Relaxed crystal structures

Nd3Ta2N6 (I4/mmm), no spin, relaxed in r2SCAN:
{"group": "I4/mmm", "cell": {"a": 4.04, "c": 19.751}, "sites": [["Nd", "2a", 0, 0, 0], ["Nd", "4e", 0, 0, 0.1796], ["Ta", "4e", 0, 0, 0.3987], ["N", "4e", 0, 0, 0.3007], ["N", "8g", 0, 0.5, 0.0854]]}

Al2(CN2)3 (R-3c), relaxed in HSEsol:
{"group": "R-3c", "cell": {"a": 5.403, "c": 27.346}, "sites": [["Al", "12c", 0, 0, 0.1652], ["C", "18e", 0.3125, 0, 0.25], ["N", "36f", 0.0008, 0.3885, 0.54]]}
